Relaxed structures: NbS2F2

Sheets with different numbers of (001) layers were taken from layered NbS2F2, stacked as in the bulk. Indices refer to the conventional cell of the ordered crystal (P-1). Each sheet stands free in vacuum, and its atoms and in-plane lattice relaxed.

NbS2F2 (P-1), relaxed in HSE06+D3 (VASP):
{"group": "P-1", "cell": {"a": 5.332, "b": 5.827, "c": 6.808, "alpha": 111.85, "beta": 92.64, "gamma": 117.13}, "sites": [["F", "2i", 0.0389, 0.1759, 0.6742], ["F", "2i", 0.465, 0.0264, 0.6741], ["Nb", "2i", 0.3627, 0.2264, 0.5], ["S", "2i", 0.119, 0.397, 0.3196], ["S", "2i", 0.3989, 0.3082, 0.1702]]}

NbS2F2 (P-1), relaxed in rVV10 (our DFT code):
{"group": "P-1", "cell": {"a": 5.374, "b": 5.924, "c": 6.721, "alpha": 112.44, "beta": 93.17, "gamma": 116.84}, "sites": [["F", "2i", 0.0415, 0.181, 0.6814], ["F", "2i", 0.4678, 0.0304, 0.6818], ["Nb", "2i", 0.3619, 0.2252, 0.4999], ["S", "2i", 0.1102, 0.3924, 0.3103], ["S", "2i", 0.394, 0.3002, 0.1564]]}

NbS2F2 (P-1), relaxed in r2SCAN+D3(BJ)-ATM+SOC (our DFT code):
{"group": "P-1", "cell": {"a": 5.316, "b": 5.849, "c": 6.771, "alpha": 112.22, "beta": 92.81, "gamma": 116.93}, "sites": [["F", "2i", 0.0394, 0.1771, 0.677], ["F", "2i", 0.4664, 0.0294, 0.6769], ["Nb", "2i", 0.3622, 0.2254, 0.5001], ["S", "2i", 0.1127, 0.3942, 0.3156], ["S", "2i", 0.3959, 0.3033, 0.164]]}

A sheet of NbS2F2 (P-1), 1 layer, relaxed in HSE06+D3 (VASP):
10
Lattice="5.8237 -0.0388 0 -2.4166 4.7619 0 0 0 17.1025" pbc="T T F"
S 2.986 3.144 6.533
F 1.738 0.741 7.488
F -0.161 2.771 7.488
S 2.184 4.725 7.455
Nb 1.69 2.563 8.551
Nb -1.604 3.886 8.551
F 0.765 0.946 9.615
S 3.726 1.685 9.648
F 0.248 3.678 9.615
S 2.924 3.265 10.569

A sheet of NbS2F2 (P-1), 1 layer, relaxed in rVV10 (our DFT code):
10
Lattice="5.9174 -0.0159 0 -2.4365 4.8013 0 0 0 17.1025" pbc="T T F"
S 3.051 3.179 6.497
S 4.664 0.002 7.431
F 1.773 0.75 7.463
F -0.151 2.793 7.463
Nb 1.721 2.593 8.551
Nb -1.607 3.923 8.551
F 0.777 0.964 9.64
F 0.265 3.723 9.64
S 3.804 1.696 9.672
S 2.98 3.32 10.605

A sheet of NbS2F2 (P-1), 1 layer, relaxed in r2SCAN+D3(BJ) (our DFT code):
10
Lattice="5.8435 -0.0177 0 -2.4076 4.7443 0 0 0 17.1025" pbc="T T F"
S 3.008 3.148 6.518
S 4.605 0.002 7.446
F 1.742 0.74 7.479
F -0.144 2.766 7.479
Nb 1.7 2.562 8.551
Nb -1.59 3.875 8.551
F 0.776 0.953 9.624
F 0.254 3.671 9.624
S 3.756 1.673 9.657
S 2.945 3.271 10.584

A sheet of NbS2F2 (P-1), 1 layer, relaxed in r2SCAN+D3(BJ)-ATM+SOC (our DFT code):
10
Lattice="5.8447 -0.0174 0 -2.4079 4.7449 0 0 0 17.1025" pbc="T T F"
S 3.009 3.149 6.519
S 4.606 0.002 7.446
F 1.743 0.74 7.479
F -0.144 2.766 7.479
Nb 1.7 2.562 8.551
Nb -1.59 3.876 8.551
F 0.776 0.953 9.623
F 0.255 3.672 9.623
S 3.757 1.674 9.656
S 2.946 3.272 10.584

A sheet of NbS2F2 (P-1), 2 layers, relaxed in HSE06+D3 (VASP):
20
Lattice="5.826 -0.0336 0 -2.4134 4.7598 0 0 0 23.0726" pbc="T T F"
S 2.98 3.17 6.435
S 4.59 -0.011 7.359
F 1.731 0.763 7.392
F -0.168 2.792 7.392
Nb 1.686 2.586 8.453
Nb -1.611 3.906 8.453
F 0.758 0.97 9.518
F 0.241 3.698 9.518
S 3.723 1.715 9.557
S 2.914 3.296 10.467
S 2.097 0.082 12.606
S 1.288 1.663 13.516
F 4.254 2.407 13.555
F 2.357 4.44 13.555
Nb 3.325 0.792 14.62
Nb -1.617 4.265 14.62
F 5.179 0.586 15.681
F 3.28 2.615 15.681
S 0.421 3.389 15.714
S 2.031 0.207 16.638

A sheet of NbS2F2 (P-1), 2 layers, relaxed in rVV10 (our DFT code):
20
Lattice="5.9194 -0.0084 0 -2.4312 4.7978 0 0 0 23.0726" pbc="T T F"
S 3.043 3.179 6.483
S 4.647 0.003 7.42
F 1.765 0.745 7.451
F -0.161 2.784 7.451
Nb 1.715 2.587 8.537
Nb -1.618 3.915 8.536
F 0.762 0.964 9.625
F 0.255 3.715 9.626
S 3.8 1.703 9.672
S 2.964 3.33 10.59
S 2.142 0.104 12.483
S 1.306 1.731 13.401
F 4.344 2.471 13.448
F 2.42 4.517 13.446
Nb 3.392 0.847 14.536
Nb -1.626 4.326 14.537
F 5.267 0.65 15.621
F 3.341 2.689 15.621
S 0.459 3.431 15.652
S 2.063 0.255 16.589

A sheet of NbS2F2 (P-1), 2 layers, relaxed in r2SCAN+D3(BJ) (our DFT code):
20
Lattice="5.8447 -0.0108 0 -2.4026 4.7398 0 0 0 23.0726" pbc="T T F"
S 3.001 3.156 6.498
S 4.59 0.011 7.428
F 1.735 0.744 7.461
F -0.153 2.765 7.461
Nb 1.694 2.565 8.53
Nb -1.599 3.875 8.53
F 0.763 0.961 9.602
S 3.752 1.688 9.649
F 0.246 3.673 9.602
S 2.93 3.287 10.56
S 2.111 0.103 12.513
S 1.288 1.702 13.424
F 4.277 2.429 13.47
F 2.392 4.457 13.47
Nb 3.346 0.825 14.543
Nb -1.608 4.265 14.542
F 5.194 0.625 15.612
F 3.306 2.646 15.612
S 0.45 3.378 15.644
S 2.039 0.234 16.575

A sheet of NbS2F2 (P-1), 2 layers, relaxed in r2SCAN+D3(BJ)-ATM+SOC (our DFT code):
20
Lattice="5.8473 -0.0125 0 -2.405 4.7436 0 0 0 23.0726" pbc="T T F"
S 2.999 3.167 6.476
S 4.591 0.019 7.406
F 1.732 0.754 7.438
F -0.157 2.778 7.438
Nb 1.691 2.576 8.507
Nb -1.603 3.889 8.508
F 0.761 0.97 9.58
S 3.749 1.698 9.624
F 0.243 3.686 9.579
S 2.928 3.297 10.539
S 2.114 0.094 12.534
S 1.292 1.693 13.448
F 4.281 2.42 13.493
F 2.394 4.449 13.493
Nb 3.351 0.815 14.565
Nb -1.607 4.258 14.565
F 5.199 0.613 15.634
F 3.31 2.637 15.634
S 0.451 3.372 15.667
S 2.043 0.224 16.597
